Relaxed structures from a DFT study of an O vacancy near the interface of amorphous Al2O3 on amorphous InGaZnO4

They can include metastable forms and reference structures, such as a clean host or a free molecule. Learned potentials proposed many of the starting structures, and made any amorphous part.

A reaction's end (Al52Ga20H2In20O157Zn20), relaxed in r2SCAN:
271
Lattice="11 0 0 0 11 0 0 0 25.6374" pbc="T T T"
O 7.603 9.504 0.244
O 0.304 9.917 0.232
Ga 8.255 3.78 0.313
In 2.551 3.932 0.506
Zn 6.955 0.268 0.686
Zn 3.565 0.543 0.683
O 5.707 7.196 0.663
Ga 5.695 5.299 1.083
O 8.93 5.351 1.102
In 3.583 7.516 1.092
O 1.403 7.718 1.123
In 9.443 9.101 1.06
O 5.894 3.225 1.18
In 10.929 6.15 1.181
O 3.837 5.379 1.289
O 9.063 2.683 1.6
Zn 10.963 2.896 1.626
O 3.356 9.811 1.595
O 0.399 0.975 1.735
O 3.09 2.198 1.652
Zn 1.479 9.643 1.842
O 0.918 4.466 2.186
O 5.836 0.288 2.355
O 9.656 7.546 2.54
O 8.816 10.598 2.482
Ga 5.822 2.119 2.586
O 6.382 5.554 2.876
Zn 8.437 5.815 2.972
Ga 10.387 0.305 3.103
O 4.298 7.693 3.098
Ga 2.853 2.021 3.448
Zn 8.863 2.877 3.509
O 0.418 9.726 3.5
In 4.285 9.877 3.491
O 1.06 6.714 3.703
O 7.177 2.082 3.84
O 4.607 2.677 3.895
Zn 4.99 4.688 3.993
Ga 1.336 4.868 3.975
Ga 10.745 7.98 3.981
In 7.392 10.914 4.141
O 2.913 0.352 4.157
O 9.352 4.552 4.264
Zn 2.877 7.115 4.286
In 6.033 7.316 4.306
O 1.642 3.003 4.373
O 10.116 1.468 4.5
O 6.04 9.38 4.456
O 3.204 5.184 4.569
O 7.931 6.888 5.009
Zn 1.613 10.186 5.046
O 2.966 8.829 5.139
Ga 5.713 2.412 5.517
O 6.173 4.22 5.544
O 8.774 10.062 5.5
Zn 0.119 2.95 5.666
O 10.657 8.118 5.78
O 6.577 0.876 5.946
O 0.844 4.905 5.898
In 8.279 4.98 5.976
O 5.053 6.818 6.132
In 2.785 4.04 6.384
In 9.771 0.546 6.511
O 4.133 2.321 6.59
In 8.669 8.235 6.609
Zn 0.284 6.527 6.747
O 0.828 10.743 6.735
O 9.708 2.634 7.032
In 3.874 8.285 6.951
Zn 2.728 0.924 7.109
O 1.483 2.521 7.182
O 4.134 10.389 7.321
Zn 5.643 5.383 7.378
O 9.402 6.294 7.398
O 1.738 7.672 7.617
In 6.343 10.815 7.679
O 7.421 4.431 7.807
O 7.026 8.803 7.801
Ga 0.803 9.284 7.897
O 3.986 4.505 8.034
O 8.423 0.41 8.161
In 8.073 2.553 8.523
O 6.06 1.877 8.646
Ga 4.394 2.71 8.557
O 10.104 9.034 8.614
In 0.235 3.047 8.803
Zn 8.53 5.513 9.038
O 3.314 1.164 9.12
O 4.184 8.316 9.06
Ga 3.861 10.211 9.23
O 5.918 6.106 9.267
O 1.939 9.756 9.35
O 10.932 1.105 9.519
Zn 2.24 7.59 9.585
O 9.432 3.808 9.654
In 6.298 8.139 9.661
O 5.684 10.386 9.818
O 1.683 3.894 10.01
In 9.339 10.937 10.02
Zn 1.629 0.515 10.107
Ga 9.978 7.898 10.133
O 8.308 7.066 10.23
Ga 4.683 5.278 10.332
O 4.529 3.413 10.383
O 0.475 6.915 10.38
Zn 6.09 1.27 10.555
O 8.043 1.519 10.59
O 3.192 6.397 10.763
Ga 2.871 3.001 11.192
O 9.748 9.363 11.302
In 1.195 5.318 11.603
O 2.17 1.392 11.691
In 9.183 2.851 11.727
O 3.389 9.356 11.808
O 5.431 5.92 12.011
Zn 7.523 6.279 11.971
Ga 4.223 7.502 11.964
O 5.899 8.475 11.957
O 5.205 1.216 12.236
O 10.956 3.666 12.265
O 8.114 4.535 12.394
Zn 5.009 10.318 12.376
O 2.831 4.225 12.538
O 10.105 1.048 12.736
Ga 0.925 1.262 13.024
Ga 9.797 8.941 13.106
O 8.306 7.746 13.217
Ga 2.291 9.116 13.303
Zn 4.35 4.89 13.422
O 0.546 8.276 13.408
O 3.259 7.355 13.498
O 0.585 5.611 13.644
Ga 5.925 2.031 13.679
O 7.78 2.177 13.752
Ga 6.695 8.434 13.765
O 1.53 10.748 13.888
O 5.869 3.836 14.018
Al 0.062 3.99 14.059
Al 7.748 4.056 14.052
O 6.255 10.189 14.058
O 0.979 2.497 14.336
Al 0.65 6.988 14.644
O 9.492 9.934 14.603
In 9.311 1.067 14.772
O 9.434 3.795 14.838
O 7.471 5.579 15.033
O 3.124 9.24 15.09
O 5.738 7.607 15.216
O 4.128 5.698 15.335
Al 3.652 7.514 15.314
O 5.318 1.448 15.368
O 10.215 7.242 15.619
Al 1.951 10.444 15.623
O 1.98 6.783 15.74
Al 6.189 10.93 15.662
O 3.072 3.401 15.826
Al 5.83 5.688 15.816
Al 8.65 6.491 16.043
Al 1.407 2.516 16.079
O 0.665 4.264 16.075
Al 2.451 5.05 16.072
Al 9.834 8.981 16.08
O 7.83 0.312 16.217
O 2.252 0.994 16.305
Al 4.6 2.762 16.401
O 8.186 8.244 16.352
O 0.482 9.671 16.36
O 10.532 1.869 16.47
Al 9.823 3.572 16.663
O 5.749 4.101 16.77
O 5.535 9.755 16.792
Al 6.514 8.219 16.924
O 8.079 2.811 17.24
O 8.936 5.146 17.193
O 3.962 7.67 17.285
O 6.649 6.389 17.361
Al 7.283 4.326 17.62
O 2.74 10.167 17.711
Al 7.907 1.153 17.77
O 2.511 5.213 17.844
O 4.3 1.938 17.919
Al 4.199 9.312 17.851
Al 2.641 1.054 18.139
O 1.539 2.574 18.058
Al 0.993 9.588 18.069
Al 2.726 6.88 18.315
O 10.325 3.515 18.503
O 10.177 9.1 18.528
O 6.492 0.545 18.646
Al 1.163 4.3 18.646
O 1.364 7.95 18.555
Al 10.891 1.788 18.653
O 6.743 8.504 18.707
O 0.873 0.197 18.843
O 9.327 0.817 18.76
O 0.131 5.741 18.954
Al 7.202 6.789 19.136
Al 9.454 5.042 19.223
O 7.466 4.743 19.333
O 8.941 6.835 19.317
Al 10.689 7.448 19.277
Al 5.123 1.534 19.462
O 4.556 9.353 19.641
Al 9.49 10.302 19.654
Al 6.392 9.973 19.789
O 3.336 0.909 19.885
O 3.456 6.74 19.921
O 1.921 4.208 20.331
O 5.94 6.394 20.332
O 0.452 1.91 20.458
O 5.957 2.829 20.466
O 8.002 10.176 20.512
Al 0.993 0.189 20.727
Al 4.84 7.767 20.733
Al 6.153 4.643 20.8
O 5.57 0.37 20.87
O 2.115 9.748 20.884
Al 3.784 10.516 20.94
O 9.729 4.712 20.962
Al 2.94 5.481 21.038
O 0.069 7.526 21.009
O 10.461 10.359 21.083
Al 1.303 3.001 21.482
O 6.202 8.787 21.452
O 4.37 4.633 21.717
Al 6.588 1.67 21.827
Al 0.01 5.806 21.786
Al 1.674 8.164 21.786
O 1.771 6.278 22.09
O 3.646 8.102 22.062
Al 7.596 9.617 22.14
O 8.238 2.376 22.26
O 7.132 4.917 22.33
Al 8.813 4.257 22.428
O 1.009 0.456 22.543
O 2.697 2.439 22.495
O 0.459 3.994 22.639
O 3.883 10.919 22.758
Al 4.13 3.355 22.939
Al 10.616 10.233 22.877
O 6.983 0.103 23.001
O 9.066 9.081 23.001
O 5.602 2.397 23.131
O 9.767 5.949 23.091
Al 2.482 0.839 23.312
O 0.789 8.852 23.286
Al 6.402 5.884 23.698
Al 4.282 7.757 23.665
Al 9.268 7.465 23.785
Al 5.356 10.807 23.752
Al 8.711 1.746 23.868
H 2.684 5.573 23.899
H 3.408 5.491 24.072
O 10.001 0.544 24.184
O 9.299 3.565 24.21
O 7.573 7.179 24.22
Al 0.083 3.941 24.325
O 5.391 9.109 24.265
O 4.046 3.394 24.718
O 2.892 7.995 24.753
O 2.161 0.54 24.975
Al 5.714 2.633 25.024
Al 1.087 8.383 25.011
O 6.621 4.656 25.073
O 5.214 0.794 25.237
O 7.502 1.969 25.171
O 0.948 5.152 25.238
O 10.279 7.669 25.236
Al 6.59 8.246 25.243
O 0.588 2.583 25.337
Al 0.451 0.749 25.501

A reaction's end (Al52Ga20H2In20O157Zn20), relaxed in r2SCAN:
271
Lattice="11 0 0 0 11 0 0 0 25.6374" pbc="T T T"
O 0.277 9.888 0.217
Ga 8.338 3.734 0.326
O 7.571 9.398 0.268
O 5.593 7.077 0.437
In 2.552 3.853 0.542
Zn 6.981 0.197 0.716
Zn 3.549 0.515 0.674
Ga 5.68 5.227 1.097
O 9.023 5.298 1.128
In 3.55 7.46 1.069
O 1.389 7.7 1.09
In 9.432 9.043 1.057
O 5.814 3.169 1.211
In 10.977 6.107 1.167
O 3.822 5.329 1.314
O 9.079 2.632 1.632
O 3.346 9.771 1.589
O 0.392 0.921 1.733
O 3.059 2.119 1.704
Zn 10.978 2.846 1.656
Zn 1.468 9.641 1.819
O 0.943 4.415 2.189
O 5.838 0.225 2.386
O 9.662 7.513 2.542
O 8.792 10.56 2.463
Ga 5.801 2.056 2.603
O 6.401 5.552 2.849
Zn 8.471 5.787 2.97
Ga 10.363 0.264 3.096
O 4.34 7.663 3.055
Ga 2.853 1.973 3.495
Zn 8.858 2.847 3.534
O 0.414 9.695 3.487
In 4.285 9.841 3.482
O 1.085 6.685 3.664
O 7.174 2.044 3.838
O 4.607 2.644 3.919
Zn 5.015 4.655 3.981
Ga 1.357 4.842 3.972
Ga 10.764 7.943 3.966
O 2.928 0.31 4.207
In 7.384 10.879 4.154
O 9.364 4.522 4.276
Zn 2.912 7.076 4.252
In 6.045 7.293 4.32
O 1.646 2.978 4.399
O 10.116 1.434 4.494
O 6.024 9.353 4.495
O 3.226 5.153 4.554
O 7.942 6.866 5.015
Zn 1.606 10.13 5.044
O 2.971 8.779 5.117
Ga 5.721 2.394 5.527
O 6.193 4.2 5.533
O 8.783 10.041 5.499
Zn 0.118 2.945 5.672
O 10.67 8.091 5.762
O 0.861 4.902 5.891
O 6.593 0.864 5.959
In 8.292 4.962 5.984
O 5.052 6.793 6.133
In 2.793 4.026 6.384
In 9.774 0.534 6.509
O 4.138 2.308 6.598
In 8.687 8.219 6.612
O 0.833 10.728 6.726
Zn 0.3 6.517 6.752
In 3.879 8.273 6.942
O 9.702 2.627 7.021
Zn 2.73 0.911 7.097
O 1.485 2.514 7.188
O 4.131 10.375 7.313
Zn 5.647 5.375 7.388
O 9.417 6.278 7.402
O 1.746 7.67 7.614
In 6.349 10.8 7.684
O 7.421 4.428 7.812
O 7.035 8.788 7.799
Ga 0.81 9.282 7.902
O 3.99 4.497 8.03
O 8.43 0.403 8.164
In 8.074 2.546 8.521
O 6.063 1.872 8.646
Ga 4.395 2.703 8.561
O 10.105 9.019 8.593
In 0.242 3.042 8.809
Zn 8.534 5.506 9.043
O 3.318 1.154 9.119
O 4.188 8.311 9.055
Ga 3.863 10.205 9.224
O 5.919 6.1 9.275
O 1.94 9.75 9.354
O 10.943 1.094 9.507
O 9.436 3.8 9.648
Zn 2.244 7.588 9.581
In 6.3 8.135 9.66
O 5.689 10.382 9.809
O 1.689 3.894 10.011
In 9.342 10.947 10.027
Zn 1.638 0.51 10.113
Ga 9.978 7.896 10.118
O 8.309 7.065 10.226
Ga 4.685 5.28 10.347
O 4.531 3.413 10.384
O 0.476 6.914 10.368
Zn 6.091 1.266 10.554
O 8.043 1.523 10.59
O 3.192 6.403 10.768
Ga 2.876 3.003 11.196
O 9.755 9.363 11.286
In 1.2 5.325 11.598
O 2.169 1.397 11.694
In 9.178 2.861 11.729
O 3.385 9.374 11.809
O 5.428 5.934 12.018
Zn 7.518 6.292 11.972
Ga 4.218 7.515 11.966
O 5.894 8.488 11.955
O 5.204 1.227 12.234
O 10.948 3.686 12.259
O 8.107 4.546 12.385
Zn 5.001 10.332 12.384
O 2.835 4.234 12.535
O 10.106 1.063 12.727
Ga 0.924 1.276 13.028
Ga 9.796 8.947 13.09
O 8.301 7.761 13.207
Ga 2.286 9.139 13.307
Zn 4.347 4.9 13.431
O 0.545 8.291 13.401
O 3.252 7.378 13.498
O 0.598 5.625 13.638
Ga 5.925 2.044 13.677
O 7.781 2.193 13.748
Ga 6.692 8.452 13.761
O 1.518 10.764 13.901
O 5.868 3.847 14.009
Al 7.742 4.076 14.046
Al 0.059 4.01 14.051
O 6.257 10.21 14.053
O 0.981 2.522 14.328
Al 0.652 7.002 14.637
O 9.482 9.951 14.576
In 9.309 1.082 14.769
O 9.43 3.825 14.828
O 7.46 5.604 15.019
O 3.116 9.262 15.093
O 5.734 7.633 15.21
O 4.125 5.721 15.33
Al 3.648 7.537 15.313
O 5.319 1.468 15.37
O 10.206 7.259 15.594
Al 1.942 10.462 15.642
O 1.977 6.805 15.74
Al 6.191 10.95 15.659
O 3.072 3.422 15.822
Al 5.825 5.716 15.817
Al 8.642 6.51 16.033
Al 9.827 8.998 16.044
Al 1.403 2.539 16.074
O 0.665 4.286 16.076
Al 2.453 5.072 16.07
O 7.833 0.323 16.218
O 2.248 1.02 16.305
O 10.524 1.891 16.449
Al 4.595 2.779 16.406
O 8.187 8.267 16.35
O 0.459 9.695 16.371
Al 9.811 3.589 16.653
O 5.741 4.125 16.765
O 5.531 9.778 16.784
Al 6.51 8.245 16.924
O 8.067 2.823 17.227
O 8.917 5.162 17.177
O 3.961 7.698 17.274
O 6.641 6.419 17.354
Al 7.276 4.338 17.612
O 2.722 10.19 17.7
Al 7.901 1.169 17.772
O 2.52 5.238 17.842
Al 4.188 9.345 17.835
O 4.294 1.959 17.928
Al 2.63 1.082 18.145
O 1.532 2.606 18.052
Al 0.976 9.617 18.087
Al 2.723 6.91 18.301
O 10.308 3.536 18.486
O 1.363 7.975 18.549
O 6.484 0.559 18.646
Al 1.139 4.337 18.613
O 10.187 9.129 18.577
Al 10.886 1.823 18.662
O 6.734 8.529 18.706
O 0.864 0.239 18.84
O 9.321 0.849 18.768
O 0.102 5.778 18.855
Al 7.2 6.814 19.133
Al 9.45 5.071 19.204
O 7.455 4.77 19.318
O 8.935 6.86 19.317
Al 10.685 7.463 19.263
Al 5.116 1.545 19.477
O 4.549 9.39 19.62
Al 9.489 10.339 19.67
Al 6.382 10.005 19.786
O 3.33 0.924 19.894
O 3.454 6.79 19.912
O 1.844 4.286 20.319
O 5.952 6.431 20.341
O 6.004 2.826 20.449
O 0.461 1.958 20.456
O 7.996 10.186 20.505
Al 0.984 0.245 20.734
Al 4.843 7.807 20.695
Al 6.14 4.654 20.765
O 2.058 9.787 20.841
O 5.567 0.385 20.887
O 9.765 4.727 20.931
Al 2.945 5.499 20.998
O 0.099 7.487 20.993
Al 3.751 10.509 20.952
O 10.445 10.421 21.109
Al 1.338 3.035 21.481
O 4.372 4.604 21.54
O 6.182 8.822 21.458
Al 1.649 8.191 21.743
Al 6.601 1.706 21.816
Al 0.061 5.784 21.805
O 3.607 8.283 21.969
O 1.841 6.303 22.131
Al 7.597 9.629 22.13
O 8.266 2.377 22.253
O 7.166 4.874 22.292
Al 8.863 4.233 22.392
O 1.046 0.523 22.544
O 2.749 2.557 22.506
O 0.444 3.998 22.636
O 3.875 10.955 22.779
Al 10.627 10.265 22.884
O 7.036 0.136 23.001
Al 4.217 3.515 23.016
O 9.043 9.057 22.999
O 9.773 5.929 23.078
O 5.611 2.373 23.167
Al 2.512 0.96 23.329
O 0.781 8.877 23.259
H 5.178 6.865 23.362
Al 4.145 8.125 23.599
Al 6.441 5.638 23.741
Al 5.39 10.916 23.725
H 4.954 4.923 23.752
Al 9.214 7.427 23.758
Al 8.688 1.713 23.864
O 7.496 7.094 24.145
O 10.002 0.527 24.178
O 9.322 3.534 24.218
O 5.404 9.2 24.246
Al 0.11 3.92 24.331
O 2.846 8.025 24.732
O 3.958 3.167 24.793
O 2.152 0.519 24.967
Al 1.034 8.375 24.982
Al 5.698 2.556 25.082
O 7.516 1.916 25.206
O 6.759 4.585 25.197
O 1.016 5.122 25.223
O 10.246 7.638 25.204
Al 6.555 8.201 25.168
O 5.243 0.745 25.29
O 0.583 2.558 25.355
Al 0.446 0.725 25.495

A reaction's end (Al52Ga20H2In20O157Zn20), relaxed in r2SCAN:
271
Lattice="11 0 0 0 11 0 0 0 25.6374" pbc="T T T"
O 7.603 9.505 0.244
O 0.305 9.919 0.229
Ga 8.257 3.78 0.31
In 2.552 3.934 0.504
Zn 6.955 0.27 0.682
Zn 3.566 0.545 0.68
O 5.706 7.197 0.656
Ga 5.696 5.3 1.08
O 8.93 5.352 1.098
In 3.583 7.518 1.09
O 1.404 7.72 1.12
In 9.443 9.102 1.057
O 5.894 3.227 1.177
In 10.929 6.152 1.177
O 3.838 5.38 1.289
O 9.063 2.684 1.599
Zn 10.963 2.898 1.624
O 3.356 9.814 1.593
O 0.399 0.977 1.733
O 3.09 2.199 1.65
Zn 1.479 9.645 1.839
O 0.918 4.468 2.183
O 5.837 0.29 2.353
O 9.656 7.547 2.537
O 8.816 10.599 2.481
Ga 5.822 2.12 2.583
O 6.383 5.558 2.872
Zn 8.437 5.816 2.967
Ga 10.387 0.306 3.101
O 4.301 7.697 3.095
Ga 2.854 2.023 3.446
Zn 8.863 2.879 3.507
O 0.418 9.728 3.497
In 4.285 9.88 3.49
O 1.062 6.717 3.7
O 7.178 2.085 3.837
O 4.607 2.68 3.893
Zn 4.992 4.691 3.989
Ga 1.337 4.871 3.972
Ga 10.745 7.981 3.977
In 7.393 10.917 4.139
O 2.914 0.355 4.157
O 9.352 4.555 4.261
Zn 2.879 7.117 4.283
In 6.035 7.321 4.304
O 1.642 3.005 4.369
O 10.117 1.471 4.497
O 6.039 9.384 4.458
O 3.206 5.186 4.565
O 7.932 6.893 5.009
Zn 1.613 10.188 5.044
O 2.966 8.831 5.136
Ga 5.715 2.416 5.514
O 6.174 4.224 5.541
O 8.775 10.065 5.498
Zn 0.121 2.952 5.663
O 10.658 8.12 5.776
O 6.58 0.881 5.945
O 0.845 4.907 5.894
In 8.28 4.984 5.973
O 5.053 6.82 6.129
In 2.786 4.043 6.382
In 9.771 0.549 6.51
O 4.134 2.325 6.588
In 8.671 8.238 6.608
Zn 0.285 6.529 6.744
O 0.829 10.746 6.732
In 3.875 8.288 6.948
O 9.709 2.637 7.03
Zn 2.73 0.927 7.105
O 1.485 2.524 7.179
O 4.136 10.392 7.318
Zn 5.643 5.387 7.375
O 9.403 6.296 7.396
O 1.739 7.675 7.614
In 6.345 10.818 7.677
O 7.422 4.434 7.804
O 7.027 8.806 7.799
Ga 0.804 9.287 7.895
O 3.987 4.509 8.031
O 8.424 0.413 8.16
In 8.073 2.556 8.521
O 6.061 1.88 8.644
Ga 4.395 2.713 8.555
O 10.104 9.036 8.611
In 0.235 3.05 8.8
Zn 8.531 5.516 9.035
O 3.314 1.167 9.117
O 4.184 8.32 9.057
Ga 3.861 10.215 9.227
O 5.919 6.109 9.264
O 1.939 9.759 9.347
O 10.933 1.108 9.516
Zn 2.24 7.593 9.582
O 9.433 3.811 9.651
In 6.299 8.143 9.659
O 5.685 10.39 9.816
O 1.683 3.897 10.008
In 9.34 10.941 10.02
Zn 1.63 0.518 10.104
Ga 9.978 7.901 10.13
O 8.308 7.069 10.227
Ga 4.683 5.282 10.329
O 4.529 3.416 10.381
O 0.476 6.918 10.377
Zn 6.09 1.273 10.552
O 8.043 1.523 10.588
O 3.192 6.401 10.761
Ga 2.872 3.004 11.19
O 9.75 9.366 11.299
In 1.195 5.321 11.601
O 2.17 1.395 11.688
In 9.184 2.855 11.725
O 3.39 9.359 11.806
O 5.432 5.923 12.008
Zn 7.523 6.282 11.968
Ga 4.224 7.505 11.961
O 5.9 8.478 11.955
O 5.205 1.219 12.233
O 10.956 3.669 12.263
O 8.115 4.539 12.392
Zn 5.009 10.321 12.375
O 2.831 4.229 12.536
O 10.106 1.051 12.732
Ga 0.925 1.265 13.021
Ga 9.797 8.944 13.104
O 8.307 7.749 13.215
Ga 2.291 9.118 13.301
Zn 4.351 4.893 13.42
O 0.547 8.279 13.405
O 3.26 7.358 13.496
O 0.585 5.614 13.642
Ga 5.926 2.034 13.676
O 7.781 2.181 13.749
Ga 6.695 8.437 13.763
O 1.53 10.751 13.886
O 5.87 3.839 14.014
Al 0.062 3.993 14.056
Al 7.749 4.06 14.05
O 6.256 10.192 14.056
O 0.979 2.499 14.333
Al 0.651 6.991 14.642
O 9.492 9.937 14.599
In 9.312 1.071 14.77
O 9.434 3.798 14.836
O 7.472 5.582 15.031
O 3.124 9.243 15.088
O 5.738 7.611 15.214
O 4.128 5.701 15.333
Al 3.652 7.517 15.312
O 5.319 1.451 15.366
O 10.216 7.245 15.616
Al 1.951 10.447 15.621
O 1.981 6.786 15.738
Al 6.189 10.933 15.66
O 3.073 3.404 15.823
Al 5.83 5.691 15.815
Al 8.651 6.494 16.041
Al 1.407 2.519 16.076
O 0.666 4.267 16.072
Al 2.452 5.053 16.069
Al 9.835 8.984 16.076
O 7.83 0.316 16.214
O 2.253 0.997 16.303
O 8.187 8.247 16.349
Al 4.601 2.765 16.398
O 0.482 9.674 16.358
O 10.533 1.872 16.467
Al 9.823 3.575 16.661
O 5.749 4.104 16.768
O 5.536 9.758 16.79
Al 6.515 8.222 16.922
O 8.079 2.814 17.238
O 8.937 5.149 17.19
O 3.963 7.673 17.283
O 6.65 6.393 17.359
Al 7.283 4.328 17.618
O 2.74 10.17 17.709
Al 7.908 1.155 17.767
O 2.512 5.216 17.842
Al 4.199 9.315 17.849
O 4.301 1.941 17.917
Al 2.642 1.057 18.136
O 1.54 2.577 18.055
Al 0.993 9.59 18.067
Al 2.727 6.882 18.313
O 10.325 3.518 18.5
O 10.178 9.104 18.527
O 6.493 0.548 18.644
Al 1.163 4.302 18.644
O 1.365 7.952 18.552
Al 10.891 1.791 18.651
O 6.745 8.508 18.705
O 0.874 0.2 18.84
O 9.328 0.819 18.758
O 0.131 5.744 18.95
Al 7.203 6.792 19.134
Al 9.454 5.045 19.22
O 7.467 4.746 19.33
O 8.942 6.838 19.314
Al 10.69 7.451 19.274
Al 5.124 1.536 19.46
O 4.556 9.356 19.639
Al 9.491 10.305 19.653
Al 6.393 9.976 19.788
O 3.336 0.913 19.883
O 3.456 6.743 19.919
O 1.921 4.211 20.328
O 5.941 6.397 20.331
O 0.453 1.912 20.455
O 5.957 2.833 20.464
O 8.003 10.18 20.511
Al 0.994 0.192 20.724
Al 4.84 7.77 20.731
Al 6.153 4.646 20.797
O 5.571 0.373 20.868
O 2.117 9.751 20.881
Al 3.785 10.519 20.937
O 9.73 4.716 20.959
Al 2.941 5.484 21.036
O 0.07 7.528 21.006
O 10.463 10.361 21.081
O 6.203 8.791 21.45
Al 1.304 3.003 21.479
O 4.37 4.637 21.715
Al 6.59 1.673 21.824
Al 0.011 5.809 21.784
Al 1.675 8.166 21.784
O 1.772 6.281 22.089
O 3.647 8.104 22.06
Al 7.597 9.62 22.139
O 8.239 2.379 22.256
O 7.133 4.919 22.327
Al 8.815 4.26 22.425
O 1.01 0.458 22.541
O 2.697 2.442 22.492
O 0.459 3.995 22.636
O 3.884 10.923 22.755
Al 4.131 3.357 22.935
Al 10.616 10.235 22.874
O 6.985 0.107 22.999
O 9.066 9.083 22.998
O 5.603 2.4 23.129
O 9.767 5.952 23.088
Al 2.483 0.842 23.309
O 0.79 8.855 23.283
Al 6.403 5.886 23.694
Al 4.284 7.762 23.663
Al 5.357 10.811 23.749
Al 9.269 7.467 23.782
Al 8.71 1.748 23.865
H 2.687 5.581 23.911
H 3.413 5.5 24.074
O 10.001 0.546 24.182
O 9.3 3.566 24.207
O 7.574 7.181 24.217
Al 0.084 3.943 24.322
O 5.394 9.113 24.262
O 4.045 3.396 24.714
O 2.894 8.001 24.751
O 2.162 0.543 24.972
Al 5.715 2.637 25.021
Al 1.088 8.386 25.008
O 6.621 4.656 25.069
O 5.215 0.797 25.235
O 7.503 1.972 25.169
O 0.95 5.154 25.234
O 10.28 7.671 25.233
Al 6.59 8.248 25.24
O 0.588 2.585 25.335
Al 0.452 0.751 25.498
